Relaxed structures from a DFT study of the etch step (*N)2ZrF2 + H2O(g) → (*N)ZrF2(OH) + *NH (H2O breaking the Zr-N back bond; once the site has reacted with 1 HF; Zr in place of the reacting Si atom; the site also has a dative bond to *NH; the site also has a dative bond to *NH2) on β-Si3N4(0001) with 6.0 NH2 and 6.0 NH per nm²

They can include metastable forms, forms that only their symmetry keeps from distorting, and reference structures, such as a clean host or a free molecule. Many lattices were held, and may come from another functional. Learned potentials proposed many of the starting structures, and made any amorphous part.

A slab (2 F, 46 H, 68 N, 1 O, 44 Si and 1 Zr atoms), relaxed in r2SCAN+rVV10 with the first 60 atoms held:
162
Lattice="13.1581 0 0 -6.5791 11.3953 0 0 0 25" pbc="T T F"
H 10.907 0.976 6
H 6.859 1.361 6
H 1.971 1.461 6
H 4.328 4.775 6
H 0.28 5.159 6
H 8.55 5.26 6
H -2.251 8.573 6
H 6.859 8.958 6
H 1.971 9.058 6
H 4.546 1.866 6.36
H -0.657 2.727 6.36
H 9.269 3.005 6.359
H -2.033 5.664 6.36
H 5.922 6.525 6.36
H 2.689 6.803 6.359
H 4.546 9.463 6.36
H -0.657 10.323 6.36
H -3.89 10.602 6.359
N 8.772 0 7.197
Si 10.487 0.212 7.197
Si 7.731 1.379 7.197
Si 1.52 2.207 7.197
N -0.203 2.392 7.197
N 4.609 2.426 7.197
N 8.752 2.779 7.197
N 2.193 3.798 7.197
Si 3.908 4.011 7.197
Si 1.152 5.177 7.197
Si 8.099 6.006 7.197
N -1.97 6.225 7.197
N 6.376 6.191 7.197
N 2.173 6.577 7.197
N -4.386 7.597 7.197
Si -2.672 7.809 7.197
Si 7.731 8.975 7.197
Si 1.52 9.804 7.197
N -0.203 9.989 7.197
N 4.609 10.023 7.197
N -4.406 10.375 7.197
N 4.386 0 8.649
N 10.985 1.02 8.649
N 1.97 1.372 8.649
N 6.783 1.406 8.649
Si 5.059 1.591 8.649
Si -1.152 2.42 8.649
Si 9.251 3.586 8.649
N -2.193 3.799 8.649
N 4.406 4.818 8.649
N 0.203 5.205 8.649
N 8.549 5.171 8.649
Si -1.52 5.389 8.649
Si 5.427 6.218 8.649
Si 2.672 7.384 8.649
N 4.386 7.597 8.649
N -2.173 8.617 8.649
N 1.97 8.969 8.649
N 6.782 9.003 8.649
Si 5.059 9.188 8.649
Si -1.152 10.017 8.649
Si -3.908 11.183 8.649
N 8.772 0.013 10.136
Si 10.496 0.205 10.109
Si 7.729 1.399 10.106
Si 1.518 2.184 10.144
N -0.222 2.397 10.113
N 4.613 2.414 10.093
N 8.754 2.798 10.099
N 2.195 3.79 10.129
Si 3.905 3.998 10.098
Si 1.163 5.174 10.106
Si 8.086 6.005 10.097
N -1.954 6.215 10.093
N 6.364 6.198 10.089
N 2.177 6.59 10.095
N 8.771 7.588 10.132
Si -2.666 7.795 10.099
Si 7.74 8.975 10.093
Si 1.51 9.813 10.096
N -0.212 9.985 10.09
N 4.618 10.013 10.096
N -4.372 10.34 10.068
N 1.956 1.319 11.532
Si 5.045 1.571 11.543
Si 9.245 3.619 11.549
N 4.421 4.806 11.544
Si 5.416 6.209 11.54
Si 2.661 7.41 11.549
N 1.952 8.986 11.549
Si 5.079 9.181 11.55
Si -1.165 9.991 11.543
Si -3.905 11.187 11.501
N 10.999 0.989 11.591
N 6.777 1.442 11.565
Si -1.178 2.416 11.554
N -2.2 3.812 11.626
N 0.229 5.196 11.567
N 8.531 5.188 11.558
Si -1.488 5.393 11.553
N 4.386 7.599 11.64
N -2.171 8.593 11.552
N 6.802 9.036 11.56
N -2.183 11.372 11.613
N 4.445 2.417 12.917
N 8.752 2.737 12.933
N 6.435 6.234 12.913
N -2.01 6.258 12.927
N 2.151 6.585 12.949
N -0.178 9.995 12.937
N 4.543 10.017 12.949
N -4.401 10.381 12.941
Si 10.437 0.187 13.034
Si 7.715 1.379 13.016
Si 3.903 4.057 13.016
Si 1.171 5.183 13.044
Si 8.128 6.036 13.013
Si -2.662 7.828 13.026
Si 7.753 8.993 13.011
Si 1.51 9.799 13.012
N -0.28 2.434 13.066
N 2.153 11.393 13.149
N 2.234 3.87 13.205
N -4.374 7.624 13.181
H -0.334 3.384 13.471
Zr 1.897 1.859 13.641
H -2.362 5.625 13.642
H 2.9 6.556 13.639
H 4.031 9.381 13.568
H -3.657 10.366 13.642
H -0.577 10.609 13.644
H -0.883 1.938 13.734
H 9.469 2.78 13.651
H 5.997 6.751 13.666
H 4.643 1.905 13.773
N 4.459 4.875 14.434
N 0.16 5.08 14.42
N 8.656 5.21 14.434
N -2.235 8.705 14.439
N 2.096 9.004 14.431
H 5.862 9.346 14.409
N 10.883 0.963 14.512
N 6.759 1.372 14.451
N 6.835 9.069 14.49
H 8.321 4.274 14.612
H 5.451 4.968 14.599
H 1.772 8.066 14.62
H -0.506 5.79 14.672
H -1.265 8.873 14.657
F 3.229 0.917 14.804
H 6.296 2.208 14.777
O 0.516 0.35 14.945
H 11.743 0.668 14.967
H -5.928 10.761 14.955
H 6.952 8.299 15.135
H 7.103 0.833 15.232
H 10.14 1.079 15.186
H 0.491 4.494 15.18
H 3.96 4.597 15.271
H 8.718 5.759 15.279
H -2.79 8.536 15.266
H 2.106 9.574 15.268
F 1.208 2.649 15.431
H 0.834 0.756 15.766

A slab (2 F, 46 H, 68 N, 1 O, 44 Si and 1 Zr atoms), relaxed in r2SCAN+rVV10 with the first 60 atoms held:
162
Lattice="13.1581 0 0 -6.5791 11.3953 0 0 0 25" pbc="T T F"
H 10.907 0.976 6
H 6.859 1.361 6
H 1.971 1.461 6
H 4.328 4.775 6
H 0.28 5.159 6
H 8.55 5.26 6
H -2.251 8.573 6
H 6.859 8.958 6
H 1.971 9.058 6
H 4.546 1.866 6.36
H -0.657 2.727 6.36
H 9.269 3.005 6.359
H -2.033 5.664 6.36
H 5.922 6.525 6.36
H 2.689 6.803 6.359
H 4.546 9.463 6.36
H -0.657 10.323 6.36
H -3.89 10.602 6.359
N 8.772 0 7.197
Si 10.487 0.212 7.197
Si 7.731 1.379 7.197
Si 1.52 2.207 7.197
N -0.203 2.392 7.197
N 4.609 2.426 7.197
N 8.752 2.779 7.197
N 2.193 3.798 7.197
Si 3.908 4.011 7.197
Si 1.152 5.177 7.197
Si 8.099 6.006 7.197
N -1.97 6.225 7.197
N 6.376 6.191 7.197
N 2.173 6.577 7.197
N -4.386 7.597 7.197
Si -2.672 7.809 7.197
Si 7.731 8.975 7.197
Si 1.52 9.804 7.197
N -0.203 9.989 7.197
N 4.609 10.023 7.197
N -4.406 10.375 7.197
N 4.386 0 8.649
N 10.985 1.02 8.649
N 1.97 1.372 8.649
N 6.783 1.406 8.649
Si 5.059 1.591 8.649
Si -1.152 2.42 8.649
Si 9.251 3.586 8.649
N -2.193 3.799 8.649
N 4.406 4.818 8.649
N 0.203 5.205 8.649
N 8.549 5.171 8.649
Si -1.52 5.389 8.649
Si 5.427 6.218 8.649
Si 2.672 7.384 8.649
N 4.386 7.597 8.649
N -2.173 8.617 8.649
N 1.97 8.969 8.649
N 6.782 9.003 8.649
Si 5.059 9.188 8.649
Si -1.152 10.017 8.649
Si -3.908 11.183 8.649
N 8.777 0.013 10.132
Si 10.499 0.207 10.114
Si 7.735 1.396 10.104
Si 1.507 2.219 10.106
N -0.223 2.395 10.12
N 4.587 2.403 10.095
N 8.756 2.796 10.094
N 2.196 3.791 10.135
Si 3.913 4.006 10.103
Si 1.156 5.188 10.111
Si 8.078 6.001 10.101
N -1.955 6.221 10.087
N 6.358 6.193 10.091
N 2.179 6.59 10.095
N 8.772 7.581 10.127
Si -2.669 7.798 10.098
Si 7.737 8.96 10.095
Si 1.514 9.813 10.099
N -0.211 9.989 10.088
N 4.624 10.018 10.094
N -4.366 10.331 10.067
N 1.832 1.227 11.539
Si 9.232 3.621 11.548
N 4.413 4.804 11.547
N 1.954 8.989 11.548
Si -1.151 9.989 11.546
Si -3.851 11.103 11.52
N 11.007 1 11.589
N 6.786 1.446 11.56
Si 5.066 1.589 11.552
Si -1.201 2.445 11.563
N 10.944 3.831 11.613
N 0.217 5.206 11.562
N 8.513 5.181 11.558
Si -1.497 5.408 11.551
Si 5.413 6.208 11.554
Si 2.666 7.416 11.554
N 4.387 7.6 11.633
N -2.179 8.605 11.55
N 6.803 9.025 11.551
Si 5.081 9.182 11.553
N -2.171 11.388 11.611
H 0.901 0.817 11.693
N 4.45 2.428 12.906
N 8.755 2.732 12.928
N 6.419 6.23 12.932
N -2.017 6.266 12.925
N 2.148 6.591 12.947
N -0.166 9.999 12.933
N 4.565 10.044 12.927
N -4.396 10.323 12.925
Si 10.448 0.194 13.049
Si 7.72 1.376 13.02
Si 3.862 4.052 13.017
Si 1.169 5.191 13.036
Si 8.11 6.019 13.022
Si -2.683 7.833 13.028
Si 7.724 8.966 13.027
Si 1.528 9.8 13.022
N 8.74 0.003 13.148
N -0.3 2.477 13.073
N 2.192 3.857 13.171
N -4.387 7.603 13.178
H -0.359 3.437 13.454
H -2.38 5.632 13.635
H 2.899 6.551 13.637
H 6.056 6.88 13.63
H -0.566 10.601 13.649
H -0.93 1.99 13.726
H 9.464 2.788 13.654
H 4.238 9.408 13.653
H -3.719 10.4 13.684
H 4.563 1.874 13.751
Zr 1.828 1.913 13.964
N 6.747 1.366 14.44
N 4.385 4.878 14.433
N 0.145 5.094 14.415
N 8.662 5.181 14.43
N -2.236 8.706 14.437
N 6.723 8.902 14.429
N 2.089 9.011 14.443
N 10.897 0.969 14.514
H 8.287 4.26 14.609
H 5.36 5.077 14.6
H -0.501 5.833 14.644
H 1.779 8.072 14.647
H -1.262 8.865 14.643
H 6.187 9.74 14.622
H 6.244 2.189 14.739
O 0.453 0.619 14.802
F 3.276 0.783 14.751
H 11.808 0.748 14.935
H 7.093 0.849 15.235
H 10.175 1.124 15.202
H 0.567 4.65 15.224
H 3.881 4.622 15.274
H 8.672 5.74 15.273
H -2.777 8.532 15.272
H 7.208 8.593 15.262
H 2.158 9.583 15.273
H 0.943 0.054 15.411
F 1.741 2.912 15.667

A slab (2 F, 46 H, 68 N, 1 O, 44 Si and 1 Zr atoms), relaxed in r2SCAN+rVV10 with the first 60 atoms held:
162
Lattice="13.1581 0 0 -6.5791 11.3953 0 0 0 25" pbc="T T F"
H 10.907 0.976 6
H 6.859 1.361 6
H 1.971 1.461 6
H 4.328 4.775 6
H 0.28 5.159 6
H 8.55 5.26 6
H -2.251 8.573 6
H 6.859 8.958 6
H 1.971 9.058 6
H 4.546 1.866 6.36
H -0.657 2.727 6.36
H 9.269 3.005 6.359
H -2.033 5.664 6.36
H 5.922 6.525 6.36
H 2.689 6.803 6.359
H 4.546 9.463 6.36
H -0.657 10.323 6.36
H -3.89 10.602 6.359
N 8.772 0 7.197
Si 10.487 0.212 7.197
Si 7.731 1.379 7.197
Si 1.52 2.207 7.197
N -0.203 2.392 7.197
N 4.609 2.426 7.197
N 8.752 2.779 7.197
N 2.193 3.798 7.197
Si 3.908 4.011 7.197
Si 1.152 5.177 7.197
Si 8.099 6.006 7.197
N -1.97 6.225 7.197
N 6.376 6.191 7.197
N 2.173 6.577 7.197
N -4.386 7.597 7.197
Si -2.672 7.809 7.197
Si 7.731 8.975 7.197
Si 1.52 9.804 7.197
N -0.203 9.989 7.197
N 4.609 10.023 7.197
N -4.406 10.375 7.197
N 4.386 0 8.649
N 10.985 1.02 8.649
N 1.97 1.372 8.649
N 6.783 1.406 8.649
Si 5.059 1.591 8.649
Si -1.152 2.42 8.649
Si 9.251 3.586 8.649
N -2.193 3.799 8.649
N 4.406 4.818 8.649
N 0.203 5.205 8.649
N 8.549 5.171 8.649
Si -1.52 5.389 8.649
Si 5.427 6.218 8.649
Si 2.672 7.384 8.649
N 4.386 7.597 8.649
N -2.173 8.617 8.649
N 1.97 8.969 8.649
N 6.782 9.003 8.649
Si 5.059 9.188 8.649
Si -1.152 10.017 8.649
Si -3.908 11.183 8.649
N 8.775 0.012 10.131
Si 10.498 0.207 10.113
Si 7.735 1.397 10.105
Si 1.509 2.222 10.104
N -0.222 2.395 10.119
N 4.587 2.403 10.096
N 8.756 2.797 10.095
N 2.197 3.793 10.132
Si 3.914 4.007 10.103
Si 1.156 5.189 10.111
Si 8.079 6.001 10.1
N -1.955 6.221 10.088
N 6.358 6.193 10.092
N 2.179 6.591 10.096
N 8.772 7.581 10.125
Si -2.67 7.798 10.098
Si 7.737 8.959 10.094
Si 1.513 9.813 10.099
N -0.211 9.988 10.089
N 4.623 10.018 10.094
N -4.366 10.33 10.067
N 1.843 1.234 11.535
Si 9.232 3.621 11.549
N 4.412 4.807 11.547
N 1.956 8.99 11.549
N 6.802 9.02 11.549
Si -1.151 9.988 11.547
Si -3.851 11.105 11.519
N 11.003 1.002 11.586
N 6.786 1.445 11.56
Si 5.066 1.589 11.553
Si -1.201 2.442 11.561
N 10.945 3.829 11.618
N 0.216 5.204 11.561
N 8.514 5.182 11.558
Si -1.498 5.408 11.552
Si 5.413 6.21 11.555
Si 2.665 7.417 11.555
N 4.386 7.601 11.635
N -2.182 8.606 11.55
Si 5.081 9.183 11.552
N -2.171 11.387 11.611
H 0.911 0.83 11.698
N 4.455 2.431 12.908
N 8.752 2.735 12.929
N 6.418 6.23 12.934
N -2.016 6.269 12.926
N 2.145 6.589 12.947
N -0.164 9.995 12.933
N 4.575 10.051 12.926
N -4.419 10.341 12.925
Si 10.448 0.195 13.048
Si 7.719 1.376 13.021
Si 3.864 4.054 13.017
Si 1.17 5.186 13.033
Si 8.11 6.023 13.021
Si -2.684 7.836 13.029
Si 7.719 8.971 13.027
Si 1.53 9.8 13.023
N 8.741 0.004 13.146
N -0.289 2.453 13.065
N 2.192 3.852 13.164
N -4.389 7.609 13.175
H -0.34 3.41 13.456
H -2.385 5.635 13.634
H 2.893 6.553 13.64
H 6.051 6.875 13.635
H -0.921 1.968 13.717
H 9.46 2.793 13.655
H 4.283 9.419 13.668
H -3.76 10.442 13.698
H -0.571 10.585 13.655
H 4.579 1.88 13.754
Zr 1.847 1.914 13.97
N 6.749 1.363 14.443
N 4.376 4.879 14.437
N 0.147 5.076 14.415
N 8.666 5.189 14.429
N -2.239 8.704 14.439
N 6.727 8.92 14.437
N 2.091 9.014 14.444
N 10.897 0.964 14.514
H 8.289 4.27 14.614
H 5.351 5.072 14.61
H -0.506 5.81 14.639
H 6.245 9.787 14.646
F 3.293 0.746 14.709
H 1.782 8.078 14.658
H -1.268 8.86 14.66
H 6.253 2.187 14.752
O 0.463 0.712 14.928
H 11.809 0.77 14.946
H 7.093 0.834 15.232
H 10.175 1.152 15.193
H 0.592 4.667 15.23
H 3.875 4.595 15.271
H 8.68 5.752 15.27
H -2.805 8.575 15.264
H 7.23 8.605 15.257
H 2.185 9.59 15.27
H 0.912 0.309 15.68
F 1.925 2.912 15.678

A slab (2 F, 46 H, 68 N, 1 O, 44 Si and 1 Zr atoms), relaxed in r2SCAN+rVV10 with the first 60 atoms held:
162
Lattice="13.1581 0 0 -6.5791 11.3953 0 0 0 25" pbc="T T F"
H 10.907 0.976 6
H 6.859 1.361 6
H 1.971 1.461 6
H 4.328 4.775 6
H 0.28 5.159 6
H 8.55 5.26 6
H -2.251 8.573 6
H 6.859 8.958 6
H 1.971 9.058 6
H 4.546 1.866 6.36
H -0.657 2.727 6.36
H 9.269 3.005 6.359
H -2.033 5.664 6.36
H 5.922 6.525 6.36
H 2.689 6.803 6.359
H 4.546 9.463 6.36
H -0.657 10.323 6.36
H -3.89 10.602 6.359
N 8.772 0 7.197
Si 10.487 0.212 7.197
Si 7.731 1.379 7.197
Si 1.52 2.207 7.197
N -0.203 2.392 7.197
N 4.609 2.426 7.197
N 8.752 2.779 7.197
N 2.193 3.798 7.197
Si 3.908 4.011 7.197
Si 1.152 5.177 7.197
Si 8.099 6.006 7.197
N -1.97 6.225 7.197
N 6.376 6.191 7.197
N 2.173 6.577 7.197
N -4.386 7.597 7.197
Si -2.672 7.809 7.197
Si 7.731 8.975 7.197
Si 1.52 9.804 7.197
N -0.203 9.989 7.197
N 4.609 10.023 7.197
N -4.406 10.375 7.197
N 4.386 0 8.649
N 10.985 1.02 8.649
N 1.97 1.372 8.649
N 6.783 1.406 8.649
Si 5.059 1.591 8.649
Si -1.152 2.42 8.649
Si 9.251 3.586 8.649
N -2.193 3.799 8.649
N 4.406 4.818 8.649
N 0.203 5.205 8.649
N 8.549 5.171 8.649
Si -1.52 5.389 8.649
Si 5.427 6.218 8.649
Si 2.672 7.384 8.649
N 4.386 7.597 8.649
N -2.173 8.617 8.649
N 1.97 8.969 8.649
N 6.782 9.003 8.649
Si 5.059 9.188 8.649
Si -1.152 10.017 8.649
Si -3.908 11.183 8.649
N 8.772 0.006 10.123
Si 10.491 0.2 10.102
Si 7.735 1.394 10.101
Si 1.514 2.219 10.09
N -0.219 2.403 10.108
N 4.624 2.416 10.091
N 8.768 2.792 10.099
N 2.196 3.808 10.138
Si 3.921 3.998 10.109
Si 1.163 5.191 10.098
Si 8.085 6.003 10.1
N -1.958 6.206 10.098
N 6.361 6.181 10.093
N 2.176 6.598 10.098
N 8.775 7.589 10.125
Si -2.665 7.794 10.103
Si 7.741 8.978 10.1
Si 1.504 9.812 10.097
N -0.219 9.987 10.095
N 4.623 10.014 10.095
N -4.393 10.374 10.093
N 2.003 1.354 11.461
N 6.784 1.428 11.549
Si 2.676 7.424 11.547
N 1.958 8.988 11.547
Si 5.092 9.179 11.549
N 10.982 0.998 11.571
Si 5.061 1.578 11.553
Si -1.162 2.402 11.56
Si 9.25 3.6 11.56
N 4.41 4.796 11.566
N 0.219 5.209 11.562
N 8.549 5.177 11.553
Si -1.503 5.388 11.562
Si 5.416 6.199 11.555
N 4.393 7.598 11.635
N -2.166 8.589 11.558
N 6.804 8.999 11.553
Si -1.164 9.994 11.559
Si -3.906 11.184 11.553
N -2.178 3.792 11.684
N -2.186 11.38 11.654
H 2.221 1.998 12.222
N 4.523 2.433 12.93
N 8.741 2.721 12.935
N 6.436 6.225 12.921
N -0.165 9.982 12.942
N 4.584 10.047 12.934
N -4.475 10.376 12.942
Si 10.439 0.188 13.015
H 0.273 1.358 12.971
Si 7.7 1.362 13.011
Si 1.203 5.198 12.981
Si 8.122 6.025 13.007
N -2.031 6.236 12.95
N 2.172 6.595 12.952
Si -2.673 7.836 13.037
Si 7.724 8.973 13.03
Si 1.525 9.796 13.017
N -0.224 2.255 13.062
Si 3.907 4.03 13.053
N 2.16 11.392 13.142
N -4.377 7.61 13.177
N 2.222 3.883 13.291
H 4.118 1.799 13.615
H -2.558 5.616 13.572
H 2.966 6.491 13.59
H 6.077 6.869 13.626
H 4.203 9.41 13.635
H -0.528 10.629 13.641
H -0.987 2.114 13.735
H 9.46 2.737 13.653
H -3.939 10.602 13.774
H -0.747 5.383 14.331
N 6.715 1.299 14.42
N 4.433 4.918 14.431
N 8.683 5.183 14.417
N -2.221 8.705 14.446
N 6.73 8.869 14.439
N 2.121 9.014 14.435
N 10.81 0.991 14.512
N 0.22 5.091 14.452
H 6.034 2.029 14.576
H 8.304 4.257 14.568
H 5.418 5.081 14.577
H 1.862 8.053 14.603
H -1.242 8.865 14.632
H 6.098 9.635 14.62
F 2.245 1.291 14.805
Zr 1.235 2.965 14.935
H 11.683 0.87 15.013
H 10.05 0.91 15.175
H 0.608 5.67 15.195
H 7.16 1.007 15.279
H 3.943 4.698 15.292
H 8.623 5.736 15.263
H -2.733 8.474 15.286
H 7.236 8.618 15.279
H 2.091 9.568 15.28
O -0.376 2.523 16.013
H -1.275 2.837 16.113
F 2.281 3.911 16.29

A slab (2 F, 46 H, 68 N, 1 O, 44 Si and 1 Zr atoms), relaxed in r2SCAN+rVV10 with the first 60 atoms held:
162
Lattice="13.1581 0 0 -6.5791 11.3953 0 0 0 25" pbc="T T F"
H 10.907 0.976 6
H 6.859 1.361 6
H 1.971 1.461 6
H 4.328 4.775 6
H 0.28 5.159 6
H 8.55 5.26 6
H -2.251 8.573 6
H 6.859 8.958 6
H 1.971 9.058 6
H 4.546 1.866 6.36
H -0.657 2.727 6.36
H 9.269 3.005 6.359
H -2.033 5.664 6.36
H 5.922 6.525 6.36
H 2.689 6.803 6.359
H 4.546 9.463 6.36
H -0.657 10.323 6.36
H -3.89 10.602 6.359
N 8.772 0 7.197
Si 10.487 0.212 7.197
Si 7.731 1.379 7.197
Si 1.52 2.207 7.197
N -0.203 2.392 7.197
N 4.609 2.426 7.197
N 8.752 2.779 7.197
N 2.193 3.798 7.197
Si 3.908 4.011 7.197
Si 1.152 5.177 7.197
Si 8.099 6.006 7.197
N -1.97 6.225 7.197
N 6.376 6.191 7.197
N 2.173 6.577 7.197
N -4.386 7.597 7.197
Si -2.672 7.809 7.197
Si 7.731 8.975 7.197
Si 1.52 9.804 7.197
N -0.203 9.989 7.197
N 4.609 10.023 7.197
N -4.406 10.375 7.197
N 4.386 0 8.649
N 10.985 1.02 8.649
N 1.97 1.372 8.649
N 6.783 1.406 8.649
Si 5.059 1.591 8.649
Si -1.152 2.42 8.649
Si 9.251 3.586 8.649
N -2.193 3.799 8.649
N 4.406 4.818 8.649
N 0.203 5.205 8.649
N 8.549 5.171 8.649
Si -1.52 5.389 8.649
Si 5.427 6.218 8.649
Si 2.672 7.384 8.649
N 4.386 7.597 8.649
N -2.173 8.617 8.649
N 1.97 8.969 8.649
N 6.782 9.003 8.649
Si 5.059 9.188 8.649
Si -1.152 10.017 8.649
Si -3.908 11.183 8.649
N 8.774 0.014 10.14
Si 10.498 0.207 10.112
Si 7.731 1.401 10.108
Si 1.514 2.193 10.124
N -0.221 2.407 10.107
N 4.611 2.413 10.092
N 8.753 2.803 10.102
N 2.195 3.792 10.146
Si 3.91 4.002 10.107
Si 1.159 5.18 10.112
Si 8.078 6.003 10.1
N -1.948 6.221 10.091
N 6.355 6.186 10.096
N 2.177 6.591 10.098
N 8.769 7.583 10.122
Si -2.669 7.799 10.1
Si 7.739 8.966 10.095
Si 1.516 9.812 10.099
N -0.206 9.982 10.086
N 4.618 10.016 10.093
N -4.359 10.323 10.06
N 1.955 1.282 11.485
Si 5.053 1.567 11.537
Si -1.191 2.438 11.538
Si 5.087 9.188 11.55
Si -1.145 9.979 11.543
Si -3.876 11.156 11.482
N 11.002 1.004 11.587
N 6.782 1.448 11.568
Si 9.233 3.632 11.555
N -2.21 3.827 11.622
N 4.404 4.797 11.572
N 0.225 5.195 11.58
N 8.523 5.199 11.564
Si -1.497 5.408 11.556
Si 5.413 6.205 11.561
Si 2.673 7.411 11.551
N 4.394 7.603 11.634
N -2.173 8.6 11.552
N 1.961 8.985 11.553
N 6.811 9.062 11.558
N -2.166 11.363 11.607
N 4.39 2.384 12.894
N 8.744 2.748 12.939
N -2.021 6.274 12.927
N 6.429 6.259 12.932
N 2.181 6.554 12.942
N -0.151 10.001 12.93
N 4.562 10.042 12.929
Si 10.457 0.197 13.04
Si 7.719 1.383 13.022
N -0.271 2.486 13.038
Si 3.875 4.034 13.047
Si 8.124 6.074 13.012
Si -2.672 7.847 13.042
Si 7.727 9.038 13.036
Si 1.539 9.806 13.021
N -4.398 10.447 12.974
Si 1.17 5.181 13.054
N 8.749 0.013 13.168
N -4.384 7.671 13.151
N 2.192 3.835 13.315
Zr 1.865 1.768 13.515
H -0.358 3.427 13.452
H -2.4 5.645 13.635
H 2.929 6.537 13.635
H 6.086 6.942 13.61
H 4.197 9.403 13.636
H -3.627 10.332 13.636
H -0.546 10.618 13.636
H -0.85 1.952 13.699
H 9.439 2.829 13.675
H 4.603 1.903 13.764
N 6.73 1.371 14.44
N 4.476 4.835 14.439
N 0.113 5.137 14.419
N 8.689 5.256 14.427
N 6.728 8.93 14.434
N 2.106 9.001 14.434
N 10.952 0.957 14.509
H 5.446 5.111 14.496
N -2.227 8.647 14.476
H 8.295 4.349 14.637
H -0.553 5.884 14.556
H 1.779 8.063 14.621
H 6.101 9.705 14.601
H 6.277 2.223 14.746
H -1.28 8.923 14.674
F 0.629 0.797 14.82
H 11.835 0.7 14.944
F 3.168 1.388 15.023
H 7.102 0.874 15.238
H 10.243 1.141 15.203
H -2.903 8.967 15.16
H 4.091 4.534 15.323
H 0.55 4.853 15.286
H 8.734 5.836 15.255
H 7.265 8.733 15.272
H 2.145 9.561 15.275
H -4.982 10.784 15.732
O -4.201 10.38 16.148
H -3.594 11.134 16.113

A slab (2 F, 46 H, 68 N, 1 O, 44 Si and 1 Zr atoms), relaxed in r2SCAN+rVV10 with the first 60 atoms held:
162
Lattice="13.1581 0 0 -6.5791 11.3953 0 0 0 25" pbc="T T F"
H 10.907 0.976 6
H 6.859 1.361 6
H 1.971 1.461 6
H 4.328 4.775 6
H 0.28 5.159 6
H 8.55 5.26 6
H -2.251 8.573 6
H 6.859 8.958 6
H 1.971 9.058 6
H 4.546 1.866 6.36
H -0.657 2.727 6.36
H 9.269 3.005 6.359
H -2.033 5.664 6.36
H 5.922 6.525 6.36
H 2.689 6.803 6.359
H 4.546 9.463 6.36
H -0.657 10.323 6.36
H -3.89 10.602 6.359
N 8.772 0 7.197
Si 10.487 0.212 7.197
Si 7.731 1.379 7.197
Si 1.52 2.207 7.197
N -0.203 2.392 7.197
N 4.609 2.426 7.197
N 8.752 2.779 7.197
N 2.193 3.798 7.197
Si 3.908 4.011 7.197
Si 1.152 5.177 7.197
Si 8.099 6.006 7.197
N -1.97 6.225 7.197
N 6.376 6.191 7.197
N 2.173 6.577 7.197
N -4.386 7.597 7.197
Si -2.672 7.809 7.197
Si 7.731 8.975 7.197
Si 1.52 9.804 7.197
N -0.203 9.989 7.197
N 4.609 10.023 7.197
N -4.406 10.375 7.197
N 4.386 0 8.649
N 10.985 1.02 8.649
N 1.97 1.372 8.649
N 6.783 1.406 8.649
Si 5.059 1.591 8.649
Si -1.152 2.42 8.649
Si 9.251 3.586 8.649
N -2.193 3.799 8.649
N 4.406 4.818 8.649
N 0.203 5.205 8.649
N 8.549 5.171 8.649
Si -1.52 5.389 8.649
Si 5.427 6.218 8.649
Si 2.672 7.384 8.649
N 4.386 7.597 8.649
N -2.173 8.617 8.649
N 1.97 8.969 8.649
N 6.782 9.003 8.649
Si 5.059 9.188 8.649
Si -1.152 10.017 8.649
Si -3.908 11.183 8.649
N 8.775 0.011 10.138
Si 10.499 0.205 10.11
Si 7.733 1.397 10.105
Si 1.513 2.192 10.129
N -0.223 2.405 10.11
N 4.612 2.413 10.093
N 8.751 2.802 10.1
N 2.194 3.79 10.14
Si 3.909 4 10.105
Si 1.16 5.179 10.11
Si 8.076 6.003 10.099
N -1.951 6.221 10.09
N 6.354 6.188 10.097
N 2.178 6.59 10.097
N 8.769 7.583 10.127
Si -2.67 7.798 10.096
Si 7.739 8.97 10.096
Si 1.516 9.81 10.099
N -0.206 9.983 10.085
N 4.621 10.015 10.096
N -4.36 10.328 10.063
N 1.94 1.285 11.502
Si 5.058 1.572 11.54
Si -1.197 2.438 11.538
N -2.173 8.603 11.547
Si -1.147 9.988 11.54
Si -3.879 11.163 11.489
N 10.996 1.004 11.585
N 6.785 1.442 11.564
Si 9.23 3.629 11.552
N 10.943 3.828 11.616
N 4.404 4.795 11.568
N 0.223 5.196 11.573
N 8.517 5.196 11.564
Si -1.494 5.405 11.552
Si 5.408 6.202 11.561
Si 2.67 7.407 11.554
N 4.392 7.602 11.637
N 1.958 8.982 11.553
N 6.814 9.057 11.563
Si 5.088 9.187 11.554
N -2.168 11.37 11.606
N 4.426 2.395 12.902
N 8.748 2.741 12.936
N -2.028 6.268 12.925
N 6.423 6.26 12.935
N 2.171 6.551 12.942
N -0.159 9.998 12.931
N 4.569 10.047 12.932
Si 10.449 0.194 13.035
Si 7.718 1.378 13.02
Si 3.862 4.025 13.036
Si 8.116 6.066 13.011
Si -2.674 7.841 13.017
Si 7.736 9.04 13.037
Si 1.533 9.799 13.021
N -4.381 10.436 12.976
N -0.305 2.497 13.054
Si 1.167 5.169 13.053
N 8.744 0.006 13.165
N -4.383 7.66 13.169
N 2.183 3.815 13.268
H -0.371 3.452 13.444
Zr 1.8 1.759 13.539
H -2.409 5.636 13.628
H 2.92 6.527 13.635
H 6.072 6.938 13.611
H -3.597 10.309 13.624
H -0.545 10.629 13.631
H -0.918 1.993 13.711
H 9.455 2.805 13.663
H 4.244 9.411 13.658
H 4.559 1.882 13.768
N 6.735 1.358 14.441
N 4.429 4.857 14.429
N 0.123 5.11 14.413
N 8.674 5.232 14.424
N -2.234 8.738 14.422
N 2.093 8.994 14.436
N 6.744 8.952 14.446
N 10.934 0.968 14.505
H 5.401 5.112 14.52
H 8.294 4.309 14.585
H -0.54 5.843 14.605
H 1.779 8.052 14.621
H -1.256 8.899 14.612
H 6.232 9.802 14.648
F 0.53 0.641 14.73
H 6.242 2.191 14.732
H 11.813 0.67 14.921
F 3.12 1.362 15.024
H 7.121 0.88 15.242
H 10.223 1.109 15.207
H 0.468 4.627 15.235
H 3.995 4.606 15.306
H 8.638 5.785 15.271
H -2.746 8.51 15.263
H 7.29 8.703 15.264
H 2.139 9.553 15.277
H 0.613 1.954 16.032
O 1.103 2.788 16.13
H 2.011 2.47 16.245
